Relaxed structures from a DFT study of C on Ge's site at the 90° Shockley partial in Ge (Fd-3m)

They can include metastable forms and reference structures, such as a clean host or a free molecule. Learned potentials proposed many of the starting structures, and made any amorphous part.

The defect in the dipole's cell (CGe575, charge +2), relaxed in r2SCAN:
576
Lattice="19.6782 -19.7375 0.0104 21.9969 19.7375 -0.0297 0 0 16.0607" pbc="T T T"
Ge 20.501 -16.853 0.015
Ge 22.787 -16.018 0.014
Ge 15.729 -13.567 0.011
Ge 22.691 -13.555 0.01
Ge 18.049 -12.738 0.012
Ge 24.973 -12.691 0.007
Ge 11.008 -10.302 0.016
Ge 18.019 -10.267 0.009
Ge 24.946 -10.245 0.004
Ge 20.342 -9.45 0.006
Ge 20.376 -6.983 0.009
Ge 15.73 -6.158 0.004
Ge 22.702 -6.163 0.002
Ge 29.58 -6.185 0.017
Ge 8.616 -6.146 0.011
Ge 8.531 -3.668 0.001
Ge 15.838 -3.686 0.008
Ge 3.828 -2.879 0.021
Ge 18.211 -2.879 0.005
Ge 18.526 -0.424 0.013
Ge 1.127 0.413 0.03
Ge 20.86 0.414 -0.008
Ge 35.518 2.812 -0.001
Ge 7.674 2.924 -0.004
Ge 21.158 2.87 0.004
Ge 14.359 3.027 0.018
Ge 30.626 3.563 0.028
Ge 23.505 3.695 0.001
Ge 37.822 3.702 -0.008
Ge 16.664 3.765 0.005
Ge 30.653 6.072 0.01
Ge 16.724 6.204 0.008
Ge 23.617 6.16 0.002
Ge 32.997 6.928 -0.012
Ge 19.031 7.003 0.001
Ge 25.959 6.964 0.003
Ge 25.989 9.437 0
Ge 19.051 9.455 0.003
Ge 14.456 10.257 0.02
Ge 21.356 10.277 -0.005
Ge 28.321 10.255 0.011
Ge 21.317 12.739 -0.009
Ge 28.294 12.736 -0.003
Ge 16.716 13.509 -0.02
Ge 23.625 13.558 -0.01
Ge 23.518 16.023 -0.013
Ge 31.912 -3 0.146
Ge 3.492 -0.412 0.082
Ge 7.952 0.453 0.074
Ge 14.431 12.687 0.057
Ge 13.929 0.648 0.278
Ge 32.478 -0.658 0.675
Ge 11.607 0.654 1.307
Ge 34.788 -0.637 1.719
Ge 11.043 3.008 1.842
Ge 12.2 -6.084 1.946
Ge 12.239 -3.578 1.88
Ge 24.351 0.395 1.935
Ge 8.715 7.072 1.94
Ge 17.038 -16.856 2.019
Ge 19.336 -16.019 2.023
Ge 19.228 -13.557 2.017
Ge 26.121 -13.523 2
Ge 14.502 -12.797 2.017
Ge 21.532 -12.734 2.015
Ge 14.501 -10.298 2.01
Ge 21.499 -10.272 2.012
Ge 28.373 -10.243 1.983
Ge 16.839 -9.463 2.019
Ge 30.686 -9.485 2.002
Ge 9.841 -9.441 2.026
Ge 23.802 -9.44 2.012
Ge 30.678 -7.069 2.011
Ge 16.877 -6.98 2.023
Ge 23.836 -6.985 2.011
Ge 9.846 -6.93 2.014
Ge 19.223 -6.17 2.017
Ge 26.146 -6.171 2.001
Ge 5.03 -3.691 2.037
Ge 19.354 -3.7 2.016
Ge 26.248 -3.717 2.004
Ge 35.208 -3.026 2.005
Ge 21.713 -2.88 1.995
Ge 28.558 -2.924 1.997
Ge 7.355 -2.828 2.045
Ge 14.685 -2.811 1.994
Ge 28.812 -0.465 1.956
Ge 21.98 -0.421 1.99
Ge 17.496 0.423 2.044
Ge 39.361 0.414 1.982
Ge 4.263 2.888 2.015
Ge 17.722 2.882 2.019
Ge 24.668 2.85 1.993
Ge 34.171 3.526 1.997
Ge 27.066 3.616 1.98
Ge 20.045 3.7 2.014
Ge 6.511 3.77 1.982
Ge 13.269 3.915 1.992
Ge 34.159 6.049 1.991
Ge 27.139 6.106 1.993
Ge 20.151 6.162 2.012
Ge 13.291 6.325 2.002
Ge 29.497 6.909 2.035
Ge 15.609 7.036 2.014
Ge 22.472 6.986 2.008
Ge 29.512 9.417 2.014
Ge 15.608 9.465 2.025
Ge 22.505 9.453 2.008
Ge 17.903 10.281 2.007
Ge 24.828 10.268 2.007
Ge 17.862 12.729 2.004
Ge 24.799 12.741 2.003
Ge 20.153 13.553 1.999
Ge 27.119 13.575 2.005
Ge 20.025 16.008 1.979
Ge 22.315 16.842 1.986
Ge 22.01 19.309 1.998
Ge 32.97 -6.285 2.102
Ge 15.18 -0.376 2.092
Ge 4.669 0.434 2.088
Ge 31.714 2.752 2.109
Ge 32.943 -3.863 2.158
Ge 7.084 -0.355 2.198
Ge 31.103 0.344 2.41
Ge 11.742 -0.353 3.61
Ge 35.755 0.35 3.822
Ge 11.132 -2.763 3.912
Ge 38.168 -0.44 3.933
Ge 27.674 0.363 3.943
Ge 9.889 3.858 3.865
Ge 9.87 6.282 3.925
Ge 20.507 -16.851 4.03
Ge 22.79 -16.013 4.032
Ge 15.723 -13.584 4.02
Ge 22.685 -13.558 4.023
Ge 18.043 -12.751 4.022
Ge 24.975 -12.729 4.018
Ge 11.008 -10.307 4.028
Ge 18.018 -10.281 4.022
Ge 24.935 -10.281 4.016
Ge 20.34 -9.46 4.019
Ge 27.229 -9.465 3.999
Ge 13.336 -9.43 4.009
Ge 20.379 -6.994 4.02
Ge 27.232 -7.037 4.011
Ge 13.354 -6.924 3.987
Ge 29.541 -6.303 4.014
Ge 22.699 -6.167 4.017
Ge 8.685 -6.059 4.032
Ge 15.716 -6.13 4.028
Ge 29.566 -3.9 4.029
Ge 36.323 -3.774 4.042
Ge 22.817 -3.707 4.016
Ge 15.807 -3.646 4.037
Ge 8.671 -3.536 4.025
Ge 3.791 -2.891 4.032
Ge 18.211 -2.866 4.031
Ge 25.138 -2.886 4.01
Ge 3.472 -0.423 4.037
Ge 25.359 -0.43 3.987
Ge 1.145 0.42 4.01
Ge 20.886 0.408 4.037
Ge 28.173 2.796 4.037
Ge 35.483 2.821 3.979
Ge 14.288 2.929 3.984
Ge 21.176 2.866 4.017
Ge 7.622 3.02 4.016
Ge 16.606 3.713 4.019
Ge 23.526 3.685 4.005
Ge 37.806 3.682 3.988
Ge 16.697 6.168 4.023
Ge 23.632 6.156 4.01
Ge 33 6.92 4.01
Ge 19.009 6.983 4.015
Ge 25.98 6.953 4.006
Ge 12.159 7.078 4.016
Ge 19.035 9.44 4.013
Ge 26.011 9.442 4.007
Ge 12.149 9.496 4.022
Ge 14.466 10.243 4.042
Ge 21.342 10.267 4.013
Ge 28.346 10.285 4.014
Ge 21.306 12.73 4.009
Ge 28.341 12.785 4.006
Ge 16.719 13.52 4.025
Ge 23.611 13.549 4.006
Ge 23.486 16.01 3.999
Ge 18.892 16.843 3.997
Ge 18.513 -0.409 4.091
Ge 14.033 0.46 4.068
Ge 30.613 3.566 4.145
Ge 30.648 6.072 4.079
Ge 14.447 12.665 4.075
Ge 31.795 -3.009 4.177
Ge 8.049 0.631 4.301
Ge 31.239 -0.658 4.716
Ge 10.36 0.643 5.344
Ge 28.924 -0.661 5.761
Ge 34.89 -0.454 5.947
Ge 39.347 0.406 5.94
Ge 10.922 2.987 5.874
Ge 17.011 -16.865 6.032
Ge 19.317 -16.031 6.036
Ge 19.217 -13.567 6.034
Ge 26.12 -13.507 6.04
Ge 14.551 -12.744 6.028
Ge 21.524 -12.744 6.033
Ge 14.526 -10.264 6.015
Ge 21.488 -10.283 6.031
Ge 28.381 -10.253 6.004
Ge 23.792 -9.459 6.023
Ge 30.681 -9.455 6.039
Ge 9.84 -9.448 6.037
Ge 16.858 -9.447 6.027
Ge 16.892 -6.974 6.025
Ge 23.817 -7.008 6.028
Ge 30.677 -7.037 6.042
Ge 9.846 -6.941 6.035
Ge 19.235 -6.167 6.027
Ge 26.123 -6.207 6.022
Ge 12.193 -6.092 6.01
Ge 26.192 -3.77 6.028
Ge 5.013 -3.711 6.028
Ge 19.368 -3.703 6.035
Ge 12.226 -3.587 5.985
Ge 21.725 -2.879 6.04
Ge 35.159 -2.923 6.028
Ge 7.318 -2.822 6.021
Ge 22.001 -0.423 6.041
Ge 24.337 0.41 6.024
Ge 4.268 2.901 6.029
Ge 17.708 2.875 6.029
Ge 24.648 2.864 6.028
Ge 27.027 3.647 6.038
Ge 20.041 3.693 6.018
Ge 34.313 3.661 6.025
Ge 6.522 3.793 6.045
Ge 13.228 3.761 6.006
Ge 27.123 6.128 6.031
Ge 34.229 6.138 6.014
Ge 13.258 6.212 6.021
Ge 20.148 6.159 6.021
Ge 15.574 6.99 6.032
Ge 22.474 6.976 6.016
Ge 8.731 7.051 5.96
Ge 15.591 9.431 6.049
Ge 22.504 9.444 6.017
Ge 29.502 9.442 6.031
Ge 17.894 10.248 6.025
Ge 24.828 10.256 6.013
Ge 17.866 12.695 6.021
Ge 24.794 12.729 6.01
Ge 20.149 13.552 6.016
Ge 27.112 13.557 6.012
Ge 20.033 16.014 6.019
Ge 22.324 16.846 6.014
Ge 22.032 19.318 5.982
Ge 32.978 -6.269 6.086
Ge 32.942 -3.848 6.136
Ge 28.492 -3.032 6.055
Ge 14.64 -2.811 6.065
Ge 6.804 -0.382 6.131
Ge 4.5 0.43 6.069
Ge 17.324 0.428 6.096
Ge 31.991 2.794 6.136
Ge 29.471 6.951 6.055
Ge 14.896 -0.34 6.204
Ge 32.614 0.383 6.429
Ge 10.23 -0.388 7.623
Ge 10.856 -2.802 7.917
Ge 27.982 0.271 7.899
Ge 36.039 0.377 7.921
Ge 9.892 3.85 7.916
Ge 20.501 -16.853 8.045
Ge 22.787 -16.018 8.045
Ge 15.731 -13.564 8.042
Ge 22.691 -13.555 8.041
Ge 18.05 -12.737 8.044
Ge 24.973 -12.691 8.038
Ge 11.008 -10.301 8.047
Ge 18.02 -10.266 8.041
Ge 24.946 -10.245 8.035
Ge 13.344 -9.456 8.024
Ge 20.343 -9.449 8.039
Ge 27.248 -9.425 8.011
Ge 13.377 -6.967 8.002
Ge 20.378 -6.982 8.041
Ge 27.272 -6.985 8.033
Ge 15.73 -6.158 8.033
Ge 22.704 -6.162 8.037
Ge 29.583 -6.189 8.046
Ge 8.616 -6.146 8.04
Ge 36.27 -3.791 8.038
Ge 8.53 -3.668 8.029
Ge 15.837 -3.686 8.034
Ge 18.211 -2.879 8.032
Ge 18.526 -0.424 8.042
Ge 25.544 -0.441 7.972
Ge 38.339 -0.436 7.985
Ge 20.86 0.415 8.02
Ge 28.228 2.761 8.015
Ge 35.521 2.815 8.034
Ge 7.674 2.924 8.029
Ge 21.158 2.87 8.033
Ge 14.359 3.027 8.049
Ge 23.505 3.695 8.03
Ge 37.824 3.704 8.025
Ge 16.663 3.765 8.035
Ge 30.653 6.076 8.047
Ge 16.724 6.204 8.04
Ge 23.617 6.16 8.031
Ge 9.863 6.274 7.972
Ge 32.999 6.93 8.02
Ge 19.031 7.003 8.03
Ge 25.959 6.964 8.031
Ge 12.153 7.076 8.027
Ge 25.989 9.437 8.028
Ge 12.138 9.509 8.047
Ge 19.051 9.455 8.033
Ge 21.356 10.277 8.025
Ge 28.321 10.255 8.04
Ge 21.317 12.739 8.023
Ge 28.294 12.736 8.027
Ge 16.716 13.511 8.019
Ge 23.625 13.558 8.02
Ge 23.519 16.024 8.018
Ge 18.86 16.829 8.028
Ge 22.856 -3.699 8.061
Ge 3.829 -2.879 8.052
Ge 25.21 -2.886 8.067
Ge 3.493 -0.412 8.114
Ge 1.128 0.414 8.06
Ge 7.952 0.453 8.105
Ge 30.628 3.569 8.075
Ge 14.456 10.257 8.056
Ge 14.431 12.686 8.084
Ge 29.611 -3.754 8.152
Ge 31.916 -2.99 8.177
Ge 13.928 0.648 8.307
Ge 32.484 -0.648 8.705
Ge 11.606 0.652 9.337
Ge 34.788 -0.628 9.751
Ge 12.236 -3.579 9.908
Ge 11.044 3.005 9.874
Ge 19.23 -13.555 10.049
Ge 26.125 -13.514 10.032
Ge 14.502 -12.796 10.048
Ge 21.535 -12.731 10.046
Ge 14.499 -10.298 10.041
Ge 21.502 -10.271 10.045
Ge 28.376 -10.231 10.018
Ge 16.837 -9.463 10.049
Ge 23.806 -9.438 10.044
Ge 23.831 -6.987 10.045
Ge 9.846 -6.929 10.044
Ge 19.217 -6.17 10.047
Ge 26.138 -6.175 10.043
Ge 12.199 -6.084 9.975
Ge 21.682 -2.876 10.04
Ge 14.681 -2.814 10.02
Ge 21.972 -0.418 10.022
Ge 24.343 0.4 9.969
Ge 39.367 0.418 10.016
Ge 4.266 2.893 10.046
Ge 17.722 2.881 10.048
Ge 24.663 2.855 10.027
Ge 34.174 3.528 10.032
Ge 27.057 3.636 10.02
Ge 20.043 3.701 10.042
Ge 6.513 3.776 10.013
Ge 13.272 3.907 10.029
Ge 27.134 6.12 10.027
Ge 34.159 6.05 10.023
Ge 20.151 6.162 10.04
Ge 13.296 6.315 10.045
Ge 15.61 7.037 10.047
Ge 22.472 6.988 10.036
Ge 8.718 7.082 9.974
Ge 29.511 9.421 10.045
Ge 22.506 9.454 10.036
Ge 17.907 10.278 10.04
Ge 24.828 10.272 10.034
Ge 17.863 12.726 10.038
Ge 24.8 12.743 10.032
Ge 20.154 13.553 10.032
Ge 27.121 13.576 10.034
Ge 20.04 16.008 10.023
Ge 22.326 16.845 10.023
Ge 22.015 19.312 10.033
Ge 17.042 -16.853 10.051
Ge 19.339 -16.016 10.054
Ge 9.841 -9.44 10.056
Ge 30.665 -9.414 10.072
Ge 16.873 -6.981 10.053
Ge 30.648 -6.97 10.096
Ge 32.967 -6.282 10.122
Ge 5.034 -3.69 10.066
Ge 19.333 -3.7 10.052
Ge 26.314 -3.734 10.1
Ge 35.145 -3.022 10.078
Ge 7.358 -2.827 10.074
Ge 28.849 -0.555 10.056
Ge 15.178 -0.38 10.119
Ge 4.671 0.436 10.119
Ge 17.494 0.422 10.072
Ge 31.719 2.749 10.148
Ge 29.495 6.915 10.068
Ge 15.611 9.466 10.058
Ge 32.857 -3.868 10.225
Ge 7.085 -0.355 10.229
Ge 28.693 -3.064 10.358
Ge 31.117 0.336 10.456
Ge 11.743 -0.355 11.64
Ge 11.133 -2.765 11.942
Ge 35.755 0.355 11.851
Ge 9.89 3.859 11.895
Ge 24.993 -12.695 12.048
Ge 24.969 -10.236 12.047
Ge 20.338 -9.461 12.049
Ge 13.333 -9.432 12.04
Ge 27.274 -9.395 12.03
Ge 13.351 -6.926 12.018
Ge 27.297 -6.943 12.044
Ge 22.69 -6.168 12.047
Ge 22.798 -3.708 12.046
Ge 25.117 -2.895 12.04
Ge 25.352 -0.435 12.014
Ge 38.167 -0.436 11.963
Ge 1.151 0.427 12.042
Ge 27.663 0.374 11.961
Ge 35.487 2.824 12.011
Ge 14.293 2.917 12.014
Ge 21.17 2.871 12.047
Ge 7.623 3.022 12.046
Ge 16.608 3.712 12.05
Ge 23.518 3.693 12.033
Ge 37.809 3.685 12.019
Ge 23.629 6.163 12.039
Ge 9.872 6.284 11.955
Ge 32.997 6.919 12.041
Ge 19.012 6.981 12.045
Ge 25.974 6.97 12.034
Ge 12.157 7.088 12.047
Ge 19.041 9.436 12.043
Ge 26.009 9.453 12.037
Ge 21.346 10.266 12.044
Ge 28.346 10.289 12.045
Ge 21.309 12.728 12.04
Ge 28.342 12.788 12.037
Ge 23.614 13.549 12.037
Ge 23.499 16.011 12.031
Ge 18.885 16.847 12.026
Ge 20.516 -16.842 12.061
Ge 22.8 -15.999 12.063
Ge 15.723 -13.583 12.05
Ge 22.701 -13.538 12.054
Ge 18.043 -12.751 12.053
Ge 11.006 -10.308 12.059
Ge 18.017 -10.281 12.052
Ge 20.372 -6.995 12.05
Ge 8.686 -6.058 12.063
Ge 15.712 -6.131 12.058
Ge 29.547 -5.925 12.056
C 29.569 -3.875 12.077
Ge 36.315 -3.775 12.072
Ge 15.793 -3.647 12.068
Ge 8.672 -3.535 12.055
Ge 3.801 -2.888 12.063
Ge 18.189 -2.865 12.062
Ge 3.476 -0.421 12.068
Ge 18.505 -0.409 12.12
Ge 20.876 0.413 12.065
Ge 14.035 0.452 12.098
Ge 28.165 2.804 12.064
Ge 30.645 6.073 12.11
Ge 16.701 6.167 12.053
Ge 12.146 9.51 12.053
Ge 14.465 10.251 12.071
Ge 14.439 12.673 12.104
Ge 16.714 13.519 12.054
Ge 31.477 -3.141 12.196
Ge 30.607 3.566 12.174
Ge 8.049 0.632 12.331
Ge 31.203 -0.713 12.733
Ge 10.36 0.642 13.373
Ge 28.907 -0.701 13.737
Ge 28.615 -3.14 13.762
Ge 10.923 2.985 13.903
Ge 14.521 -10.268 14.045
Ge 28.385 -10.241 14.03
Ge 30.663 -9.39 14.033
Ge 30.652 -6.946 14.031
Ge 26.113 -6.214 14.042
Ge 12.193 -6.092 14.042
Ge 26.259 -3.79 13.994
Ge 12.223 -3.588 14.018
Ge 35.092 -2.927 14.014
Ge 34.881 -0.457 13.969
Ge 24.323 0.416 14.042
Ge 39.347 0.408 13.969
Ge 27.012 3.673 14.05
Ge 13.232 3.753 14.03
Ge 34.222 6.129 14.044
Ge 13.264 6.202 14.039
Ge 22.474 6.978 14.048
Ge 8.734 7.061 13.987
Ge 22.505 9.445 14.049
Ge 24.828 10.259 14.046
Ge 17.867 12.69 14.046
Ge 24.795 12.73 14.042
Ge 20.149 13.552 14.044
Ge 27.113 13.558 14.043
Ge 20.043 16.015 14.037
Ge 22.332 16.849 14.038
Ge 22.034 19.321 14.011
Ge 17.014 -16.863 14.061
Ge 19.319 -16.029 14.066
Ge 19.219 -13.565 14.064
Ge 26.124 -13.499 14.069
Ge 14.545 -12.75 14.058
Ge 21.525 -12.743 14.062
Ge 21.49 -10.282 14.059
Ge 23.794 -9.457 14.052
Ge 9.839 -9.447 14.068
Ge 16.854 -9.45 14.057
Ge 16.887 -6.977 14.056
Ge 23.81 -7.011 14.055
Ge 9.846 -6.941 14.066
Ge 32.976 -6.267 14.124
Ge 19.229 -6.169 14.056
Ge 32.854 -3.853 14.12
Ge 5.017 -3.711 14.06
Ge 19.347 -3.704 14.06
Ge 21.695 -2.876 14.056
Ge 7.321 -2.822 14.052
Ge 14.636 -2.813 14.1
Ge 21.99 -0.421 14.066
Ge 4.503 0.434 14.1
Ge 17.323 0.428 14.129
Ge 4.271 2.905 14.06
Ge 17.708 2.875 14.061
Ge 24.64 2.87 14.053
Ge 34.303 3.649 14.052
Ge 20.04 3.694 14.051
Ge 6.524 3.799 14.074
Ge 27.117 6.146 14.054
Ge 20.149 6.159 14.053
Ge 15.575 6.991 14.06
Ge 29.469 6.955 14.084
Ge 15.594 9.433 14.075
Ge 29.501 9.445 14.061
Ge 17.898 10.245 14.052
Ge 6.805 -0.382 14.162
Ge 14.896 -0.343 14.237
Ge 31.982 2.764 14.152
Ge 32.593 0.338 14.441
Ge 10.231 -0.387 15.653
Ge 27.954 0.29 15.863
Ge 36.029 0.373 15.947
Ge 9.892 3.85 15.943
Ge 27.247 -9.426 16.039
Ge 13.377 -6.967 16.033
Ge 36.265 -3.794 16.011
Ge 22.857 -3.7 16.044
Ge 29.606 -3.747 15.99
Ge 25.211 -2.889 16.019
Ge 10.856 -2.801 15.95
Ge 25.53 -0.441 15.984
Ge 38.332 -0.436 16.009
Ge 28.22 2.773 15.999
Ge 9.863 6.274 15.996
Ge 12.154 7.074 16.027
Ge 12.14 9.507 16.023
Ge 18.854 16.829 16.028
Ge 13.343 -9.457 16.055
Ge 27.271 -6.986 16.052
